Relaxed structures from a DFT study of Au on Al's site in AlN (P63mc)

They can include metastable forms and reference structures, such as a clean host or a free molecule. Learned potentials proposed many of the starting structures, and made any amorphous part.

A periodic cell (Al149AuN150, net moment 2 μB), relaxed in HSE06:
300
Lattice="15.5237 0 0 -7.7618 13.4439 0 0 0 14.9044" pbc="T T T"
Al 0.012 1.8 -0.001
Al 3.104 1.802 0
Al 6.195 1.801 -0.001
Al 9.275 1.804 0.012
Al 12.456 1.804 0.012
Al -1.548 4.483 0
Al 1.555 4.486 -0.001
Al 4.653 4.486 -0.001
Al 7.756 4.483 0
Al -0.009 7.156 0.001
Al 6.218 7.155 0.001
Al 1.518 9.828 0.004
Al 4.692 9.827 0.004
Al -6.186 12.553 0.004
Al -3.129 12.553 0.004
Al -0.08 12.558 0.013
Al 6.289 12.557 0.013
N 0.002 1.795 1.899
N 3.104 1.798 1.899
N 6.206 1.795 1.899
N 9.308 1.791 1.904
N 12.423 1.791 1.903
N -1.551 4.48 1.899
N 1.553 4.485 1.898
N 4.655 4.485 1.898
N 7.759 4.48 1.899
N 10.866 4.476 1.898
N -3.106 7.167 1.897
N -0.003 7.166 1.9
N 3.104 7.176 1.897
N 6.211 7.166 1.9
N 9.314 7.167 1.897
N -4.658 9.859 1.898
N -1.557 9.859 1.898
N 1.544 9.857 1.901
N 4.664 9.856 1.901
N 7.765 9.859 1.898
N -6.202 12.553 1.903
N -3.113 12.553 1.903
N -0.019 12.551 1.909
N 6.228 12.55 1.909
N 3.104 12.543 2.106
Al 1.555 0.9 2.486
Al 4.653 0.9 2.486
Al 7.755 0.897 2.494
Al 10.866 0.927 2.51
Al 13.977 0.896 2.494
Al 0.002 3.587 2.485
Al 3.104 3.589 2.485
Al 6.206 3.588 2.485
Al 9.311 3.588 2.487
Al 12.421 3.588 2.486
Al -1.555 6.272 2.485
Al 1.553 6.276 2.484
Al 4.656 6.276 2.484
Al 7.763 6.272 2.486
Al 10.866 6.271 2.482
Al -3.108 8.96 2.482
Al -0.009 8.957 2.486
Al 3.104 8.968 2.486
Al 6.217 8.957 2.486
Al 9.316 8.96 2.482
Al -1.568 11.649 2.49
Al 1.513 11.638 2.51
Al 4.695 11.637 2.51
Al 7.776 11.649 2.49
Al -4.658 11.65 2.489
N 1.553 0.898 4.383
N 4.655 0.898 4.383
N 7.759 0.897 4.39
N 10.866 0.908 4.403
N 13.973 0.897 4.39
N 0.001 3.587 4.382
N 3.104 3.587 4.382
N 6.207 3.587 4.382
N 9.312 3.585 4.383
N 12.42 3.585 4.383
N -1.554 6.273 4.382
N 1.552 6.275 4.381
N 4.656 6.275 4.381
N 7.762 6.273 4.382
N 10.866 6.272 4.38
N -3.107 8.96 4.38
N -0.004 8.96 4.383
N 3.104 8.965 4.384
N 6.212 8.96 4.383
N 9.315 8.96 4.38
N -4.658 11.649 4.385
N 1.538 11.646 4.404
N 4.67 11.646 4.404
N -1.559 11.65 4.387
N 7.767 11.65 4.387
Al 0.003 1.796 4.969
Al 3.104 1.796 4.969
Al 6.205 1.796 4.969
Al 9.309 1.796 4.978
Al 12.422 1.796 4.978
Al -1.552 4.482 4.969
Al 1.552 4.484 4.968
Al 4.656 4.484 4.968
Al 7.76 4.482 4.969
Al 10.866 4.481 4.968
Al -3.106 7.169 4.968
Al -0.002 7.168 4.968
Al 3.104 7.171 4.967
Al 6.21 7.168 4.968
Al 9.315 7.169 4.968
Al -4.658 9.857 4.968
Al -1.556 9.856 4.968
Al 1.548 9.853 4.976
Al 4.66 9.853 4.976
Al 7.765 9.856 4.968
Al -6.206 12.549 4.97
Al -3.109 12.549 4.97
Al -0.01 12.548 4.978
Al 3.104 12.546 4.962
Al 6.218 12.548 4.978
N 0.003 1.796 6.864
N 3.104 1.795 6.865
N 6.205 1.796 6.864
N 9.312 1.794 6.873
N 12.42 1.794 6.872
N -1.552 4.481 6.865
N 1.552 4.483 6.865
N 4.656 4.483 6.865
N 7.761 4.481 6.865
N 10.866 4.481 6.865
N -3.106 7.169 6.865
N -0.001 7.169 6.865
N 3.104 7.169 6.863
N 6.21 7.169 6.865
N 9.314 7.169 6.865
N -4.658 9.858 6.865
N -1.555 9.857 6.864
N 1.55 9.856 6.871
N 4.658 9.855 6.871
N 7.764 9.857 6.864
N -6.208 12.55 6.865
N -3.108 12.55 6.865
N -0.005 12.548 6.872
N 3.104 12.546 6.865
N 6.213 12.548 6.872
Al 7.756 0.899 7.449
Al 13.976 0.899 7.449
Al -1.559 11.649 7.45
Al 7.767 11.649 7.45
Al 1.551 11.651 7.449
Al 4.658 11.651 7.449
Al 1.553 0.898 7.451
Al 4.655 0.898 7.451
Al 10.866 0.894 7.452
Al 0.001 3.587 7.452
Al 3.104 3.587 7.452
Al 6.207 3.587 7.452
Al 9.313 3.588 7.452
Al 12.419 3.588 7.452
Al -1.554 6.274 7.452
Al 1.552 6.275 7.452
Al 4.656 6.275 7.451
Al 7.762 6.274 7.451
Al 10.866 6.273 7.453
Al -3.107 8.961 7.453
Al -0.005 8.96 7.452
Al 3.104 8.96 7.451
Al 6.213 8.96 7.451
Al 9.315 8.961 7.453
Al -4.658 11.651 7.451
N 1.553 0.898 9.347
N 4.655 0.898 9.347
N 7.755 0.901 9.34
N 13.977 0.901 9.34
N 0.001 3.587 9.348
N 3.104 3.587 9.349
N 6.207 3.587 9.348
N 9.314 3.588 9.347
N 12.418 3.588 9.347
N -1.554 6.273 9.348
N 1.552 6.275 9.349
N 4.656 6.275 9.349
N 7.762 6.273 9.348
N -3.106 8.961 9.35
N -0.006 8.96 9.346
N 3.104 8.96 9.344
N 6.214 8.96 9.346
N 9.315 8.961 9.35
N -4.658 11.65 9.347
N -1.56 11.648 9.343
N 7.769 11.648 9.343
N 4.659 11.651 9.35
N 10.866 0.893 9.354
N 10.866 6.272 9.35
N 1.549 11.651 9.35
Al 0.003 1.795 9.934
Al 3.104 1.795 9.935
Al 6.205 1.795 9.934
Al 9.306 1.794 9.923
Al 12.426 1.794 9.923
Al -1.552 4.482 9.935
Al 1.552 4.484 9.935
Al 4.656 4.484 9.935
Al 7.76 4.482 9.935
Al 10.866 4.48 9.937
Al -3.106 7.169 9.936
Al -0.002 7.169 9.935
Al 3.104 7.171 9.936
Al 6.211 7.169 9.934
Al 9.314 7.169 9.936
Al -4.658 9.859 9.936
Al -1.555 9.859 9.936
Al 1.549 9.852 9.925
Al 4.659 9.852 9.925
Al 7.764 9.859 9.936
Al -6.207 12.549 9.933
Al -3.108 12.549 9.933
Al 3.104 12.541 9.933
Al -0.012 12.552 9.919
Al 6.22 12.552 9.919
N 0.006 1.798 11.831
N 3.104 1.798 11.832
N 6.202 1.798 11.831
N 9.302 1.793 11.816
N 12.43 1.793 11.816
N -1.552 4.48 11.832
N 1.553 4.485 11.833
N 4.655 4.485 11.833
N 7.76 4.48 11.831
N 10.866 4.476 11.835
N -3.106 7.168 11.834
N -0.003 7.166 11.831
N 3.104 7.172 11.835
N 6.212 7.166 11.83
N 9.315 7.168 11.834
N 1.547 9.846 11.817
N 4.661 9.845 11.816
N -4.658 9.859 11.833
N -1.555 9.86 11.835
N 7.764 9.86 11.835
N -6.203 12.552 11.828
N -3.112 12.552 11.828
N -0.024 12.559 11.805
N 6.233 12.559 11.805
N 3.105 12.534 11.851
Al 1.556 0.898 12.418
Al 4.653 0.898 12.418
Al 7.752 0.897 12.412
Al 10.866 0.908 12.37
Al 13.98 0.896 12.412
Al 0.002 3.588 12.418
Al 3.104 3.589 12.418
Al 6.206 3.588 12.418
Al 9.31 3.582 12.418
Al 12.422 3.582 12.418
Al -1.554 6.272 12.419
Al 1.551 6.277 12.419
Al 4.657 6.277 12.419
Al 7.763 6.271 12.418
Al 10.866 6.27 12.421
Al -3.107 8.961 12.421
Al -0.006 8.958 12.42
Al 3.104 8.968 12.414
Al 6.214 8.957 12.42
Al 9.316 8.961 12.421
Al 1.508 11.641 12.387
Al 4.701 11.64 12.387
Al -4.658 11.652 12.418
Al -1.565 11.655 12.421
Al 7.773 11.655 12.421
N 1.282 11.55 14.245
N 4.93 11.546 14.244
N 1.559 0.901 14.318
N 4.649 0.902 14.318
N 7.741 0.9 14.315
N 13.99 0.899 14.315
N 10.865 1.084 14.251
N 0.004 3.59 14.318
N 3.104 3.591 14.317
N 6.203 3.59 14.318
N 9.303 3.592 14.317
N 12.428 3.591 14.317
N -1.557 6.267 14.316
N 1.553 6.277 14.318
N 4.656 6.277 14.318
N 7.766 6.267 14.316
N 10.866 6.267 14.318
N -0.025 8.932 14.316
N 6.235 8.93 14.316
N -3.111 8.955 14.318
N 3.104 8.976 14.318
N 9.32 8.955 14.318
N -4.657 11.649 14.316
N -1.612 11.652 14.317
N 7.821 11.652 14.317
Au 3.107 12.426 14.842
Al 10.866 4.474 14.902
Al -3.107 7.166 14.902
Al 3.104 7.176 14.901
Al 9.316 7.166 14.902
Al -4.657 9.858 14.902
Al -1.563 9.86 14.899
Al 7.772 9.859 14.899

A periodic cell (Al149AuN150, net moment 2 μB), relaxed in HSE06:
300
Lattice="15.5237 0 0 -7.7618 13.4439 0 0 0 14.9044" pbc="T T T"
Al 0.002 1.794 -0.001
Al 3.104 1.794 0
Al 6.206 1.794 -0.001
Al 9.293 1.81 0.006
Al 12.439 1.81 0.006
Al -1.548 4.486 -0.001
Al 1.553 4.48 0
Al 4.655 4.48 0
Al 7.756 4.486 -0.001
Al -3.106 7.17 -0.001
Al -0.003 7.163 -0.001
Al 3.104 7.167 -0.001
Al 6.211 7.163 -0.001
Al 9.314 7.17 -0.001
Al 1.547 9.832 0.007
Al 4.661 9.832 0.007
Al -4.658 9.858 -0.001
Al -6.203 12.549 -0.001
Al -3.112 12.549 -0.001
Al -0.027 12.557 0.007
Al 6.235 12.557 0.007
Au 3.104 12.548 0.184
N -0.005 1.79 1.898
N 3.104 1.793 1.897
N 6.213 1.79 1.898
N 9.319 1.792 1.905
N 12.413 1.792 1.905
N -1.552 4.482 1.897
N 1.552 4.481 1.897
N 4.656 4.481 1.897
N 7.76 4.482 1.897
N 10.866 4.481 1.897
N -3.105 7.17 1.897
N 0 7.169 1.897
N 3.104 7.175 1.898
N 6.209 7.169 1.897
N 9.313 7.17 1.897
N -4.658 9.859 1.897
N -1.553 9.859 1.897
N 1.549 9.864 1.905
N 4.659 9.864 1.905
N 7.761 9.859 1.897
N -6.209 12.549 1.897
N -3.107 12.549 1.897
N 0.003 12.543 1.905
N 6.205 12.543 1.905
N 3.104 12.547 2.307
Al 1.551 0.897 2.484
Al 4.657 0.897 2.484
Al 7.766 0.894 2.494
Al 13.966 0.894 2.494
Al 0 3.584 2.484
Al 3.104 3.585 2.484
Al 6.209 3.584 2.484
Al 9.312 3.59 2.487
Al 12.42 3.59 2.487
Al -1.553 6.274 2.484
Al 1.552 6.274 2.484
Al 4.656 6.274 2.484
Al 7.762 6.274 2.484
Al 10.866 6.275 2.483
Al -3.106 8.962 2.483
Al -0.004 8.959 2.487
Al 3.104 8.968 2.494
Al 6.212 8.959 2.487
Al 9.314 8.962 2.483
Al -4.658 11.651 2.484
Al -1.558 11.65 2.487
Al 7.766 11.65 2.487
Al 10.866 0.932 2.569
Al 1.52 11.633 2.569
Al 4.688 11.633 2.569
N 1.553 0.897 4.381
N 4.655 0.897 4.381
N 7.761 0.896 4.391
N 13.97 0.896 4.391
N 0 3.586 4.381
N 3.104 3.585 4.381
N 6.208 3.586 4.381
N 9.31 3.592 4.384
N 12.422 3.592 4.384
N -1.554 6.274 4.38
N 1.551 6.273 4.381
N 4.657 6.273 4.381
N 7.762 6.274 4.38
N 10.866 6.275 4.38
N -3.106 8.962 4.38
N -0.005 8.956 4.384
N 3.104 8.963 4.392
N 6.213 8.956 4.384
N 9.315 8.962 4.38
N -4.658 11.65 4.38
N -1.561 11.651 4.384
N 7.769 11.651 4.384
N 10.866 0.941 4.453
N 1.513 11.629 4.453
N 4.696 11.629 4.453
Al 3.104 12.548 4.93
Al 0.003 1.794 4.968
Al 3.104 1.793 4.968
Al 6.205 1.794 4.968
Al 9.303 1.808 4.995
Al 12.429 1.808 4.995
Al -1.55 4.485 4.969
Al 1.552 4.481 4.968
Al 4.656 4.481 4.968
Al 7.758 4.485 4.969
Al 10.866 4.484 4.968
Al -3.106 7.17 4.967
Al -0.002 7.166 4.969
Al 3.104 7.166 4.968
Al 6.21 7.166 4.969
Al 9.314 7.17 4.967
Al 1.544 9.842 4.995
Al 4.664 9.842 4.995
Al -4.658 9.858 4.967
Al -1.555 9.858 4.968
Al 7.763 9.858 4.968
Al -6.206 12.548 4.969
Al -3.11 12.548 4.969
Al -0.019 12.549 4.995
Al 6.227 12.549 4.995
N 0.006 1.796 6.864
N 3.104 1.793 6.865
N 6.203 1.796 6.864
N 9.303 1.801 6.883
N 12.429 1.801 6.883
N -1.55 4.484 6.865
N 1.553 4.481 6.865
N 4.656 4.481 6.865
N 7.758 4.484 6.865
N 10.866 4.484 6.865
N -3.105 7.17 6.865
N -0.001 7.166 6.865
N 3.104 7.163 6.864
N 6.21 7.166 6.865
N 9.314 7.17 6.865
N 1.549 9.845 6.883
N 4.659 9.845 6.883
N -4.658 9.859 6.865
N -1.555 9.858 6.865
N 7.763 9.858 6.865
N -6.207 12.549 6.865
N -3.109 12.549 6.865
N 3.104 12.548 6.855
N -0.014 12.552 6.883
N 6.222 12.552 6.883
Al 10.866 0.897 7.435
Al 1.551 11.651 7.435
Al 4.657 11.651 7.435
Al 1.554 0.897 7.452
Al 4.654 0.897 7.452
Al 7.752 0.902 7.455
Al 13.98 0.902 7.455
Al 0.001 3.587 7.452
Al 3.104 3.585 7.452
Al 6.207 3.587 7.452
Al 9.312 3.594 7.455
Al 12.42 3.594 7.455
Al -1.553 6.274 7.453
Al 1.551 6.272 7.452
Al 4.657 6.272 7.452
Al 7.762 6.274 7.453
Al 10.866 6.275 7.452
Al -3.107 8.962 7.452
Al -0.007 8.957 7.455
Al 3.104 8.952 7.455
Al 6.215 8.957 7.455
Al 9.315 8.962 7.452
Al -1.561 11.649 7.455
Al 7.769 11.649 7.455
Al -4.658 11.651 7.453
N 1.553 0.896 9.35
N 4.655 0.896 9.35
N 7.753 0.901 9.343
N 10.866 0.902 9.336
N 13.979 0.901 9.343
N 0 3.586 9.35
N 6.208 3.586 9.35
N 9.313 3.595 9.348
N 12.419 3.595 9.348
N 1.551 6.272 9.35
N 4.657 6.272 9.35
N -0.009 8.957 9.348
N 3.104 8.953 9.343
N 6.217 8.957 9.348
N -1.562 11.647 9.348
N 1.547 11.649 9.336
N 4.661 11.649 9.336
N 7.77 11.647 9.348
N 3.104 3.585 9.35
N -1.554 6.274 9.35
N 7.762 6.274 9.35
N 10.866 6.276 9.35
N -3.107 8.962 9.35
N 9.315 8.962 9.35
N -4.658 11.651 9.35
Al 0.003 1.794 9.937
Al 3.104 1.793 9.936
Al 6.205 1.794 9.937
Al 9.307 1.798 9.913
Al 12.424 1.798 9.913
Al -1.552 4.483 9.937
Al 1.552 4.481 9.936
Al 4.656 4.481 9.936
Al 7.76 4.483 9.937
Al 10.866 4.484 9.937
Al -3.106 7.17 9.936
Al -0.002 7.168 9.937
Al 3.104 7.166 9.937
Al 6.21 7.168 9.937
Al 9.314 7.17 9.936
Al -4.658 9.859 9.936
Al -1.555 9.857 9.937
Al 1.55 9.851 9.913
Al 4.658 9.851 9.913
Al 7.764 9.857 9.937
Al -6.208 12.548 9.937
Al -3.108 12.548 9.937
Al 3.104 12.548 9.898
Al -0.008 12.55 9.913
Al 6.216 12.55 9.913
N 0.003 1.795 11.834
N 3.104 1.793 11.834
N 6.205 1.795 11.834
N 9.301 1.799 11.803
N 12.431 1.799 11.803
N -1.551 4.483 11.834
N 1.552 4.481 11.834
N 4.656 4.481 11.834
N 7.759 4.483 11.834
N 10.866 4.481 11.835
N -3.106 7.17 11.835
N -0.001 7.168 11.834
N 3.104 7.166 11.834
N 6.209 7.168 11.834
N 9.314 7.17 11.835
N 1.553 9.845 11.804
N 4.656 9.845 11.804
N -4.658 9.859 11.835
N -1.553 9.859 11.835
N 7.761 9.859 11.835
N -6.208 12.549 11.834
N -3.108 12.549 11.834
N 3.104 12.548 11.792
N -0.012 12.555 11.804
N 6.22 12.555 11.804
Al 10.866 0.903 12.347
Al 1.546 11.648 12.347
Al 4.662 11.648 12.347
Al 1.553 0.896 12.419
Al 4.655 0.896 12.419
Al 7.762 0.896 12.406
Al 13.97 0.896 12.406
Al 0 3.586 12.419
Al 3.104 3.585 12.419
Al 6.208 3.586 12.419
Al 9.312 3.582 12.414
Al 12.42 3.582 12.414
Al -1.553 6.274 12.419
Al 1.551 6.273 12.419
Al 4.657 6.273 12.419
Al 7.761 6.274 12.419
Al 10.866 6.273 12.42
Al -3.105 8.963 12.42
Al 0.002 8.962 12.414
Al 3.104 8.963 12.406
Al 6.206 8.962 12.414
Al 9.313 8.963 12.42
Al -4.658 11.651 12.419
Al -1.552 11.654 12.414
Al 7.76 11.654 12.414
N 10.866 1.067 14.208
N 1.404 11.566 14.208
N 4.805 11.566 14.208
N 1.553 0.897 14.319
N 4.655 0.897 14.319
N 7.759 0.897 14.313
N 13.973 0.897 14.313
N 0.001 3.586 14.319
N 3.104 3.585 14.318
N 6.207 3.586 14.319
N 9.306 3.597 14.315
N 12.426 3.597 14.315
N -1.554 6.274 14.317
N 1.552 6.272 14.319
N 4.656 6.272 14.319
N 7.762 6.274 14.317
N 10.866 6.275 14.318
N -3.106 8.962 14.318
N -0.007 8.95 14.315
N 3.104 8.96 14.313
N 6.215 8.95 14.315
N 9.314 8.962 14.318
N -4.658 11.65 14.317
N -1.567 11.652 14.315
N 7.775 11.652 14.315
Al 10.866 4.482 14.901
Al -1.554 9.859 14.902
Al 7.762 9.859 14.901

A periodic cell (Al149AuN150, charge -1, net moment 1 μB), relaxed in HSE06:
300
Lattice="15.5237 0 0 -7.7618 13.4439 0 0 0 14.9044" pbc="T T T"
Al 3.104 1.797 0.001
Al 9.299 1.821 0
Al 12.433 1.821 0
Al -1.542 4.493 0.004
Al 1.555 4.48 0.001
Al 4.653 4.48 0.001
Al 7.75 4.493 0.004
Al -0.005 7.155 0.004
Al 6.213 7.155 0.004
Al 1.535 9.832 0
Al 4.674 9.832 0
Al -0.033 12.547 0
Al 6.241 12.547 0
Al -6.195 12.552 0.004
Al -3.121 12.552 0.004
N 0.001 1.794 1.9
N 3.104 1.795 1.9
N 6.207 1.794 1.9
N 9.306 1.803 1.906
N 12.426 1.803 1.907
N -1.546 4.486 1.904
N 1.554 4.48 1.9
N 4.654 4.48 1.9
N 7.755 4.486 1.904
N 10.866 4.483 1.899
N -3.104 7.17 1.899
N -0.001 7.163 1.904
N 3.104 7.168 1.9
N 6.209 7.163 1.904
N 9.313 7.17 1.899
N 1.546 9.848 1.907
N 4.662 9.848 1.906
N -4.658 9.86 1.899
N -1.554 9.859 1.899
N 7.762 9.859 1.899
N -0.013 12.549 1.906
N 6.221 12.549 1.906
N -6.203 12.552 1.904
N -3.112 12.552 1.904
N 3.104 12.548 2.141
Al 1.552 0.898 2.485
Al 4.656 0.898 2.485
Al 7.763 0.896 2.485
Al 10.866 0.927 2.499
Al 13.969 0.896 2.485
Al 0.001 3.585 2.485
Al 3.104 3.585 2.486
Al 6.207 3.585 2.485
Al 9.31 3.591 2.483
Al 12.421 3.591 2.483
Al -1.553 6.274 2.488
Al 1.553 6.273 2.485
Al 4.655 6.273 2.485
Al 7.761 6.274 2.488
Al 10.866 6.274 2.48
Al -3.105 8.963 2.48
Al -0.004 8.957 2.483
Al 3.104 8.965 2.485
Al 6.212 8.957 2.483
Al 9.313 8.963 2.48
Al 1.525 11.637 2.499
Al 4.682 11.637 2.499
Al -4.658 11.651 2.488
Al -1.56 11.652 2.483
Al 7.768 11.652 2.483
N 1.553 0.898 4.383
N 4.655 0.898 4.383
N 7.759 0.898 4.387
N 10.866 0.917 4.404
N 13.972 0.898 4.387
N 0.001 3.586 4.383
N 3.104 3.585 4.384
N 6.207 3.586 4.383
N 9.311 3.592 4.384
N 12.42 3.592 4.384
N -1.554 6.275 4.385
N 1.552 6.272 4.383
N 4.656 6.272 4.383
N 7.763 6.275 4.385
N 10.866 6.276 4.381
N -3.107 8.962 4.381
N -0.005 8.958 4.384
N 3.104 8.961 4.387
N 6.213 8.958 4.384
N 9.315 8.962 4.381
N 1.534 11.642 4.404
N 4.674 11.642 4.403
N -4.658 11.65 4.385
N -1.559 11.65 4.384
N 7.767 11.65 4.384
Al 3.104 12.548 4.943
Al 0 1.794 4.967
Al 3.104 1.793 4.969
Al 6.208 1.794 4.967
Al 9.311 1.799 4.972
Al 12.421 1.799 4.972
Al -1.552 4.483 4.968
Al 1.552 4.481 4.969
Al 4.656 4.481 4.969
Al 7.76 4.483 4.968
Al 10.866 4.484 4.966
Al -3.107 7.171 4.968
Al -0.001 7.169 4.968
Al 3.104 7.169 4.967
Al 6.21 7.169 4.968
Al 9.315 7.171 4.968
Al -4.658 9.858 4.968
Al -1.555 9.858 4.966
Al 1.548 9.854 4.972
Al 4.66 9.854 4.972
Al 7.763 9.858 4.966
Al -6.208 12.548 4.968
Al -3.107 12.548 4.968
Al -0.007 12.548 4.972
Al 6.215 12.548 4.972
N 0.003 1.795 6.863
N 3.104 1.794 6.866
N 6.205 1.795 6.863
N 9.31 1.797 6.868
N 12.421 1.797 6.868
N -1.551 4.483 6.865
N 1.552 4.481 6.866
N 4.656 4.481 6.866
N 7.759 4.483 6.865
N 10.866 4.485 6.863
N -3.106 7.171 6.866
N -0.001 7.168 6.865
N 3.104 7.166 6.863
N 6.209 7.168 6.865
N 9.314 7.171 6.866
N -4.658 9.858 6.866
N -1.556 9.858 6.863
N 1.55 9.855 6.868
N 4.658 9.855 6.868
N 7.764 9.858 6.863
N -6.208 12.549 6.865
N -3.107 12.549 6.865
N -0.006 12.549 6.868
N 3.104 12.548 6.852
N 6.214 12.549 6.868
Al 7.758 0.899 7.447
Al 10.866 0.894 7.444
Al 13.974 0.899 7.447
Al 3.104 8.959 7.447
Al 1.554 11.653 7.444
Al 4.654 11.653 7.444
Al 1.552 0.897 7.452
Al 4.656 0.897 7.452
Al 0 3.586 7.452
Al 3.104 3.585 7.453
Al 6.209 3.586 7.452
Al 9.314 3.589 7.45
Al 12.418 3.589 7.45
Al -1.553 6.274 7.452
Al 1.552 6.274 7.452
Al 4.656 6.274 7.452
Al 7.761 6.274 7.452
Al 10.866 6.274 7.454
Al -3.105 8.963 7.454
Al -0.003 8.962 7.45
Al 6.212 8.962 7.45
Al 9.314 8.963 7.454
Al -4.658 11.651 7.452
Al -1.556 11.65 7.45
Al 7.764 11.65 7.45
N 1.553 0.897 9.348
N 4.655 0.897 9.348
N 7.755 0.9 9.336
N 10.866 0.896 9.343
N 13.976 0.9 9.336
N 0 3.586 9.348
N 3.104 3.585 9.35
N 6.208 3.586 9.348
N 9.314 3.591 9.343
N 12.418 3.591 9.343
N -1.554 6.275 9.348
N 1.551 6.273 9.348
N 4.657 6.273 9.348
N 7.762 6.275 9.348
N -0.006 8.96 9.343
N 3.104 8.956 9.336
N 6.214 8.96 9.343
N -1.558 11.649 9.343
N 7.766 11.649 9.343
N -4.658 11.651 9.348
N 1.553 11.652 9.343
N 4.656 11.652 9.343
N 10.866 6.275 9.352
N -3.106 8.963 9.352
N 9.314 8.963 9.352
Al 0 1.793 9.936
Al 3.104 1.792 9.937
Al 6.209 1.793 9.936
Al 9.309 1.795 9.924
Al 12.423 1.795 9.924
Al -1.554 4.482 9.937
Al 1.551 4.482 9.937
Al 4.657 4.482 9.937
Al 7.762 4.482 9.937
Al 10.866 4.48 9.941
Al -3.105 7.17 9.939
Al -0.001 7.171 9.937
Al 3.104 7.17 9.936
Al 6.209 7.171 9.937
Al 9.313 7.17 9.939
Al -4.658 9.86 9.939
Al -1.552 9.86 9.941
Al 1.552 9.854 9.924
Al 4.656 9.854 9.923
Al 7.76 9.86 9.941
Al -6.21 12.548 9.937
Al -3.105 12.548 9.937
Al 3.104 12.548 9.944
Al -0.005 12.551 9.924
Al 6.213 12.551 9.923
N 0.005 1.796 11.832
N 3.104 1.794 11.833
N 6.203 1.796 11.832
N 9.297 1.802 11.806
N 12.435 1.802 11.806
N -1.55 4.484 11.83
N 1.553 4.481 11.833
N 4.656 4.481 11.833
N 7.758 4.484 11.83
N 10.866 4.479 11.838
N -3.105 7.17 11.836
N -0.001 7.166 11.83
N 3.104 7.164 11.832
N 6.209 7.166 11.83
N 9.313 7.17 11.836
N 1.552 9.84 11.806
N 4.656 9.84 11.805
N -4.658 9.859 11.836
N -1.551 9.86 11.838
N 7.759 9.86 11.838
N -6.207 12.55 11.83
N -3.109 12.55 11.83
N -0.017 12.558 11.806
N 6.225 12.558 11.805
N 3.104 12.548 11.851
Al 1.552 0.896 12.421
Al 4.656 0.896 12.421
Al 7.762 0.896 12.415
Al 10.866 0.929 12.411
Al 13.97 0.896 12.415
Al -0.001 3.586 12.421
Al 3.104 3.585 12.42
Al 6.209 3.586 12.421
Al 9.309 3.583 12.429
Al 12.423 3.583 12.429
Al -1.552 6.273 12.422
Al 1.551 6.274 12.421
Al 4.657 6.274 12.421
Al 7.76 6.273 12.422
Al 10.866 6.272 12.425
Al -3.104 8.964 12.425
Al 0.004 8.961 12.429
Al 3.104 8.964 12.415
Al 6.204 8.961 12.429
Al 9.312 8.964 12.425
Al 1.523 11.635 12.411
Al 4.685 11.635 12.411
Al -4.658 11.653 12.422
Al -1.553 11.657 12.429
Al 7.761 11.657 12.429
N 10.866 1.201 14.235
N 1.288 11.499 14.235
N 4.92 11.499 14.234
N 1.558 0.901 14.32
N 4.65 0.901 14.32
N 7.749 0.903 14.314
N 13.983 0.903 14.314
N 0.007 3.588 14.32
N 3.104 3.585 14.318
N 6.202 3.588 14.32
N 9.284 3.626 14.322
N 12.447 3.626 14.322
N -1.553 6.274 14.319
N 1.553 6.266 14.32
N 4.655 6.266 14.32
N 7.761 6.274 14.319
N 10.866 6.278 14.321
N -0.021 8.917 14.322
N 3.104 8.949 14.314
N 6.229 8.917 14.322
N -3.108 8.961 14.321
N 9.316 8.961 14.321
N -4.658 11.652 14.319
N -1.603 11.657 14.322
N 7.811 11.657 14.322
Al 0.002 1.795 14.902
Al 6.206 1.795 14.902
Al 10.866 4.477 14.897
Al -3.104 7.17 14.903
Al 3.104 7.167 14.902
Al 9.312 7.17 14.903
Al -4.658 9.861 14.903
Al -1.549 9.862 14.897
Al 7.757 9.862 14.897
Au 3.104 12.548 14.895
